Relaxed structures: amorphous Sb60S30Te10

A learned potential made each cell by melting and quenching, and DFT then relaxed it at 0 K.

A cell of the glass, with its volume free (30 S, 60 Sb and 10 Te atoms), relaxed in r2SCAN+rVV10:
100
Lattice="14.4711 0 0 0 14.4711 0 0 0 14.4711" pbc="T T T"
S 3.692 4.345 0.148
Sb 8.574 1.174 0.198
Sb 5.155 2.326 0.307
Sb 14.215 0.324 0.415
S 8.269 7.81 0.598
Te 14.072 6.115 0.946
Sb 6.092 6.647 0.895
S 3.743 12.381 0.898
S 10.85 1.236 1.125
Sb 7.51 3.645 1.373
Sb 2.268 7.429 1.444
Te 14.172 11.34 1.785
Sb 5.9 13.17 1.868
Sb 4.955 8.909 2.371
S 11.634 9.082 2.413
S 10.576 5.798 2.629
S 4.341 1.637 2.802
Sb 1.92 3.277 2.846
Sb 7.238 10.659 2.791
Sb 9.124 7.758 3.075
Sb 12.641 6.998 3.32
Sb 1.538 12.9 3.307
Sb 0.966 8.805 3.607
S 14.127 4.208 3.714
S 3.48 4.982 3.689
Sb 10.595 12.648 3.701
Sb 6.174 2.883 3.901
S 7.262 6.217 3.889
Sb 7.898 0.548 4.144
Sb 12.72 10.734 4.156
Sb 12.61 0.176 4.421
Te 10.405 2.366 4.513
Sb 3.02 10.658 4.471
S 1.629 1.629 4.666
Sb 5.362 13.193 4.691
S 14.462 12.836 5.223
S 1.077 7.059 5.403
Sb 5.183 8.516 5.551
Sb 6.868 10.944 5.677
Sb 14.258 2.904 5.791
Sb 8.308 5.165 5.896
Sb 3.206 5.981 6.011
Sb 10.342 7.298 6.174
Sb 3.454 0.005 6.526
S 4.651 2.222 6.467
Sb 9.783 12.232 6.493
Sb 7.995 0.08 6.941
Sb 2.038 10.979 7.162
Sb 11.939 14.075 7.202
Sb 10.213 1.92 7.284
S 8.749 8.733 7.425
Sb 1.938 3.849 7.549
Te 12.134 10.16 7.467
Sb 6.886 7.071 7.587
Sb 0.467 8.517 7.816
S 12.567 4.535 7.933
Sb 4.246 9.396 8.2
Sb 6.326 2.447 8.318
S 4.708 13.391 8.346
Te 0.854 0.844 8.404
S 2.773 7.404 8.547
Sb 11.136 6.334 8.804
S 5.386 4.693 8.989
S 9.309 4.691 9.171
Sb 0.074 5.095 9.359
Sb 0.341 12.661 9.527
Sb 4.376 0.876 9.806
Te 8.464 11.28 9.996
Sb 7.369 5.885 10.245
Sb 11.389 10.669 10.176
S 8.869 1.078 10.297
Sb 12.194 13.53 10.369
Te 14.428 9.458 10.544
Sb 14.326 2.38 10.59
S 9.479 7.695 11.377
Te 4.101 11.578 11.357
Sb 2.427 8.263 11.595
Sb 8.345 13.609 11.763
S 1.955 2.456 11.906
S 12.432 5.682 12.022
Sb 8.874 2.765 12.129
S 6.007 2.433 12.211
S 11.347 2.366 12.218
Sb 3.771 4.774 12.184
S 1.596 6.007 12.245
Sb 1.527 12.492 12.167
Sb 5.499 14.362 12.22
Te 5.321 7.319 12.634
Sb 8.148 9.633 12.601
Sb 10.297 6.285 13.246
Te 12.656 13.078 13.206
Sb 2.353 0.516 13.432
Sb 12.819 7.693 13.358
S 10.365 10.372 13.372
S 7.292 11.779 14.004
Sb 1.676 9.567 14.086
Sb 4.435 10.311 14.129
S 14.08 2.683 14.324
Sb 11.708 3.264 14.439
Sb 9.652 12.514 14.415

A cell of the glass, with its volume free (30 S, 60 Sb and 10 Te atoms), relaxed in r2SCAN+rVV10:
100
Lattice="14.4901 0 0 0 14.4901 0 0 0 14.4901" pbc="T T T"
S 2.952 12.589 0.098
S 0.443 7.058 0.179
S 0.777 2.058 0.493
Sb 9.622 5.183 0.701
S 6.802 3.354 1.014
Sb 6.158 10.749 1.167
Sb 1.823 4.198 1.27
Te 13.961 11.02 1.273
Sb 8.036 8.567 1.434
Sb 1.802 8.831 1.389
Sb 7.252 14.233 1.535
Te 4.38 7.331 1.629
Sb 11.643 3.354 1.876
Sb 10.179 10.348 2.127
Sb 12.184 8.307 2.198
Sb 9.705 0.937 2.468
S 13.561 0.646 2.759
Sb 1.745 12.751 2.755
S 3.24 3.199 2.87
S 7.319 12.135 2.935
Te 13.954 4.695 3.038
Sb 6.232 4.208 3.24
S 3.126 10.791 3.27
Sb 11.76 13.661 3.606
S 1.131 7.732 3.676
S 10.798 6.942 3.787
Te 3.988 14.417 3.763
S 8.643 4.493 4.028
Te 6.985 8.168 3.992
Sb 3.288 6.79 4.297
S 6.327 1.99 4.379
Sb 14.3 2.208 4.513
Sb 5.378 12.141 4.873
Sb 8.674 2.268 5.049
Sb 10.184 11.013 4.998
S 0.554 12.725 5.023
Sb 9.43 8.185 5.43
S 12.072 2.548 5.517
Sb 12.933 10.178 5.564
Sb 2.015 10.267 5.773
S 3.789 8.472 6.11
S 6.951 13.691 6.125
Sb 3.794 3.092 6.243
Sb 2.298 14.139 6.194
Sb 11.368 0.277 6.272
S 1.681 4.499 6.275
Sb 13.42 6.361 6.285
S 6.903 10.271 6.807
S 3.542 12.067 6.88
Sb 5.659 5.089 7.224
S 12.277 8.372 7.159
Sb 9.228 5.437 7.507
Sb 13.852 14.173 7.637
Sb 7.586 3.075 7.887
Sb 1.361 6.286 7.952
Sb 12.016 4.581 8.138
Sb 10.094 11.921 8.105
Sb 13.36 11.305 8.215
Sb 7.217 12.331 8.154
S 1.062 10.239 8.289
Te 4.127 1.44 8.463
Sb 6.168 8.718 8.623
Sb 9.82 9.106 8.946
Te 10.455 2.077 9.422
S 0.738 4.464 9.541
S 4.938 5.451 9.612
S 4.373 10.042 9.632
S 8.591 6.39 9.716
Sb 13.115 1.281 9.99
S 12.034 6.15 10.034
Sb 2.222 13.223 10.097
S 7.752 9.792 10.201
Sb 8.56 0.418 10.702
Sb 3.396 3.594 10.764
Sb 7.227 4.629 10.849
S 11.244 9.38 10.933
Sb 10.071 12.507 10.957
Sb 2.465 7.498 11.2
Sb 4.917 13.41 11.179
Sb 13.772 5.159 11.445
Sb 0.884 11.087 11.61
Sb 12.619 13.525 11.604
Sb 5.357 10.647 11.831
Te 1.723 0.889 11.941
S 5.271 2.825 12.343
Sb 14.33 7.866 12.4
S 2.671 5.399 12.521
Te 9.928 3.918 12.622
Sb 9.588 8.73 12.712
Te 6.586 6.573 12.902
Sb 2.942 9.661 13.051
Sb 9.063 1.311 13.424
Sb 3.96 0.209 13.63
Sb 7.631 12.422 13.759
Sb 0.542 12.844 13.848
Sb 13.085 2.64 13.934
Sb 10.319 11.368 13.868
Sb 11.628 0.089 14.141
Sb 11.517 7.086 14.113
Sb 4.98 4.575 14.179

A cell of the glass, with its volume free (30 S, 60 Sb and 10 Te atoms), relaxed in r2SCAN+rVV10:
100
Lattice="14.4395 0 0 0 14.4395 0 0 0 14.4395" pbc="T T T"
S 4.973 12.496 0.008
Sb 9.386 5.688 0.058
S 10.361 7.953 0.148
S 13.319 9.791 0.136
Sb 11.436 1.854 0.328
Sb 3.804 2.569 0.591
Sb 6.61 1.802 0.87
Sb 1.885 12.419 0.889
Sb 11.175 13.095 0.958
Sb 0.661 4.266 1.302
Sb 14.103 1.048 1.454
S 1.771 8.305 1.507
Sb 9.295 11.083 1.718
Sb 12.824 5.883 1.909
Sb 4.692 8.455 2.046
S 7.214 8.774 2.076
Sb 6.239 12.12 2.243
Te 13.733 12.771 2.317
Sb 7.842 6.439 2.393
Sb 2.972 0.559 2.496
Te 10.478 2.892 2.802
S 4.194 10.774 2.853
Sb 5.79 0.412 3.243
Te 2.696 5.234 3.211
Sb 0.438 9.366 3.357
Sb 9.221 0.416 3.511
Sb 10.962 9.578 3.481
Te 13.886 2.419 3.927
S 13.611 7.268 3.888
Sb 6.128 4.281 4.076
Sb 10.01 6.886 4.214
S 1.78 12.337 4.547
Sb 2.239 2.499 4.778
Sb 11.427 13.509 4.846
S 7.494 11.839 4.87
S 2.065 8.678 5.102
Sb 5.635 6.825 5.348
Sb 8.753 3.904 5.366
Sb 0.84 5.203 5.387
Sb 9.766 11.215 5.558
Sb 3.42 10.935 5.684
S 4.962 3.072 5.971
S 13.429 10.257 6.06
Sb 8.237 1.182 6.156
S 4.727 13.419 6.403
Sb 8.239 7.45 6.468
Sb 0.094 12.526 6.513
S 1.583 0.69 6.607
Sb 12.194 2.84 7.028
Sb 10.779 0.37 7.366
S 8.405 5.169 7.445
Te 12.931 6.713 7.396
Sb 0.574 8.919 7.446
Sb 5.197 4.989 7.542
Sb 6.766 12.501 7.541
Te 2.442 5.896 7.632
S 6.061 10.118 7.61
S 1.909 11.298 7.779
Sb 0.508 2.378 8.061
Sb 11.228 9.327 8.272
Sb 3.502 13.877 8.601
S 4.03 1.86 8.833
S 7.648 2.387 9.008
S 6.23 7.162 9.596
S 13.351 9.708 9.599
Te 9.848 11.539 9.649
Sb 13.481 12.275 9.711
S 0.087 0.651 9.754
Sb 11.444 3.144 9.824
Sb 13.923 5.684 9.831
S 5.535 13.026 9.783
Te 9.811 7.575 10.028
Sb 6.142 9.564 10.005
S 3.686 9.317 10.416
Sb 9.39 1.109 10.544
Sb 5.783 1.611 10.507
Sb 3.731 6.863 10.543
Sb 7.812 4.543 11.049
Te 1.531 12.031 11.153
Sb 1.882 3.571 11.251
Sb 11.421 5.688 11.297
S 5.456 3.94 11.455
Sb 13.641 2.103 11.62
Sb 0.863 7.66 11.564
S 11.632 0.236 11.889
Sb 10.737 10.263 12.013
S 8.76 2.648 12.443
Sb 3.172 1.305 12.555
Sb 12.42 12.506 12.749
S 7.703 6.347 12.865
Sb 0.903 14.008 13.121
Sb 1.724 5.538 13.33
Sb 6.335 14.16 13.311
Sb 4.535 6.326 13.381
Sb 8.338 10.764 13.449
S 8.657 13.236 13.513
Te 4.549 9.138 13.742
Sb 12.715 7.506 13.89
Sb 1.377 9.771 13.936
S 12.74 3.883 14.037

A cell of the glass, with its volume free (30 S, 60 Sb and 10 Te atoms), relaxed in r2SCAN+rVV10:
100
Lattice="14.4174 0 0 0 14.4174 0 0 0 14.4174" pbc="T T T"
Sb 5.902 10.038 0.33
Sb 2.205 11.563 0.293
Sb 2.862 1.785 0.351
Sb 12.318 4.918 0.413
Sb 10.527 11.08 0.489
S 13.065 11.481 0.516
Sb 13.725 9.095 0.59
S 9.816 5.531 0.743
Sb 13.615 1.203 0.976
S 4.576 0.163 1.276
Sb 6.499 1.73 1.335
S 1.355 0.038 1.378
Sb 2.189 5.948 1.482
Sb 8.075 8.523 1.538
Sb 4.505 7.654 1.728
Sb 6.794 5.979 2.123
S 11.708 8.604 2.05
Te 6.257 12.024 2.442
Sb 3.024 3.404 2.768
S 10.004 11.577 2.831
Te 12.085 14.342 2.928
S 5.485 3.208 3.058
Sb 8.417 0.371 3.16
S 9.068 2.791 3.447
Sb 14.025 11.86 3.395
Sb 13.317 6.405 3.525
Sb 3.03 10.879 3.485
S 0.939 9.611 3.589
Sb 11.534 3.003 3.765
S 11.053 5.539 4.04
Sb 7.152 9.798 3.996
Sb 11.642 10.147 4.017
Sb 4.528 8.554 4.437
Te 0.388 4.309 4.774
S 6.808 0.217 5.049
Te 3.154 0.292 5.085
Sb 0.383 0.574 5.426
S 13.209 7.936 5.457
Sb 4.324 5.316 5.587
S 6.742 5.954 5.633
S 14.323 12.579 5.828
Sb 9.216 8.478 5.941
Sb 10.359 13.088 6.134
S 11.489 2.469 6.21
Sb 2.849 11.902 6.329
Sb 7.909 3.873 6.707
Sb 1.522 7.561 6.667
Sb 5.852 11.667 6.663
Sb 11.4 6.513 6.781
Sb 4.681 2.484 6.902
Sb 8.298 0.471 7.035
Sb 13.096 4.056 7.29
S 1.717 9.818 7.623
S 3.562 6.285 7.715
Sb 12.528 10.291 7.694
Sb 9.641 10.745 7.657
Te 5.334 9.217 7.974
Sb 2.145 3.466 8.101
S 9.45 5.148 8.115
Sb 7.597 7.247 8.069
Sb 0.661 0.945 8.347
Sb 12.041 14.113 8.345
S 6.24 3.861 8.52
S 0.326 6.724 8.701
Sb 2.462 13.2 8.947
Sb 6.812 13.22 8.905
Sb 12.526 7.804 9.16
Sb 4.725 0.71 9.42
Te 10.281 1.297 9.945
Te 9.364 8.552 10.149
Sb 12.264 11.814 10.114
Sb 12 3.549 10.205
Sb 0.682 11.334 10.348
S 2.885 3.228 10.458
Sb 6.919 10.211 10.641
Sb 6.754 2.101 11.059
Sb 3.994 5.354 11.141
S 4.319 11.389 11.121
Sb 14.334 2.127 11.171
Sb 3.233 9.189 11.25
Te 8.744 4.637 11.382
Te 5.792 8.017 12.138
S 2.871 0.02 12.248
Sb 8.969 13.251 12.184
Sb 12.448 6.353 12.255
Sb 9.64 7.001 12.633
Sb 0.87 13.028 12.634
Sb 12.867 0.147 12.746
S 7.142 0.335 12.852
S 12.534 8.805 12.891
S 7.828 11.122 12.867
Sb 1.811 6.141 12.995
Sb 5.106 3.535 13.095
Sb 4.502 12.807 13.328
S 2.304 9.347 13.539
Te 0.53 3.695 13.677
S 11.422 2.799 13.971
Sb 8.949 3.538 14.052
S 6.725 5.247 14.103
S 10.038 13.483 14.404

A cell of the glass, with its volume free (30 S, 60 Sb and 10 Te atoms), relaxed in r2SCAN+rVV10:
100
Lattice="14.5351 0 0 0 14.5351 0 0 0 14.5351" pbc="T T T"
Sb 0.765 1.723 0.058
Sb 6.677 9.998 0.164
S 2.281 4.396 0.373
Sb 10.147 9.376 0.488
Te 11.804 1.384 0.559
S 2.852 0.669 0.708
S 12.188 7.956 0.722
S 5.503 3.929 0.945
Sb 4.934 7.806 1.038
Sb 5.778 14.271 1.122
Sb 8.614 14.153 1.258
Te 9.01 6.332 1.463
Sb 11.834 13.22 1.885
Sb 0.771 4.867 2.27
S 0.42 11.129 2.352
Sb 0.157 13.515 2.64
Sb 7.983 3.694 2.844
S 4.382 10.916 2.787
Sb 3.452 1.8 2.895
Sb 1.932 8.359 3.021
Te 8.018 11.761 3.075
S 1.106 2.626 3.27
Sb 11.506 5.426 3.347
S 11.478 10.811 3.266
S 14.073 7.996 3.485
S 2.495 6.012 3.566
Sb 8.033 7.692 3.744
S 10.774 0.012 3.851
Sb 5.217 13.008 3.952
S 10.224 3.45 4.062
Sb 13.607 10.368 4.324
S 3.009 14.369 4.268
Te 6.949 1.319 4.356
Te 6.38 5.513 4.457
Sb 4.855 9.593 4.831
Sb 12.701 1.278 5.059
Sb 9.753 12.559 5.24
S 2.461 9.19 5.316
Sb 10.429 7.21 5.379
Te 13.542 4.693 5.52
Te 14.221 13.421 5.482
S 3.621 3.878 5.686
S 5.071 11.636 6.133
Sb 8.743 0.585 6.42
Sb 14.004 7.31 6.548
Sb 9.443 4.905 6.825
Sb 2.047 2.506 7.104
Sb 5.595 3.377 7.07
Te 8.302 10.326 7.148
S 12.258 10.298 7.201
S 11.981 1.484 7.291
Sb 2.155 6.611 7.399
Sb 11.81 12.727 7.697
Sb 1.033 11.033 7.895
Sb 12.088 4.307 8.058
Sb 6.658 14.024 8.086
Sb 10.579 8.804 8.245
S 4.099 1.699 8.262
Sb 3.257 12.86 8.365
S 12.699 6.764 8.603
S 8.796 6.415 8.732
S 5.409 5.123 8.862
Te 4.464 8.79 9.028
S 8.514 2.788 9.184
Sb 1.371 4.484 9.177
Sb 0.467 0.45 9.353
Sb 1.722 8.617 9.48
Sb 8.008 11.892 9.456
S 10.271 12.825 9.726
Sb 13.835 12.385 9.763
Sb 4.586 11.255 10.33
Sb 7.011 1.25 10.409
Sb 4.011 3.851 10.437
Sb 8.521 4.82 10.607
Sb 2.732 14.216 10.912
S 10.954 4.459 10.954
Sb 11.32 9.958 10.978
Sb 13.661 2.345 11.113
Sb 13.222 7.79 11.554
Sb 1.979 11.55 11.635
Sb 9.347 0.53 11.964
Te 6.848 8.915 12.058
S 1.349 2.601 12.23
S 3.988 5.678 12.233
Sb 9.525 8.214 12.382
Sb 12.614 0.1 12.703
Sb 1.026 5.205 12.93
Sb 11.49 5.857 13.032
Sb 8.764 12.567 13.347
Sb 3.201 8.713 13.477
Sb 5.254 12.293 13.617
Sb 11.479 11.657 13.7
S 0.256 13.969 13.687
Sb 6.008 5.741 13.751
Sb 5.74 2.049 13.856
S 13.401 4.518 13.928
Sb 13.83 9.26 13.945
Sb 8.588 2.33 14.069
Sb 2.651 11.387 14.442
S 1.145 7.609 14.505
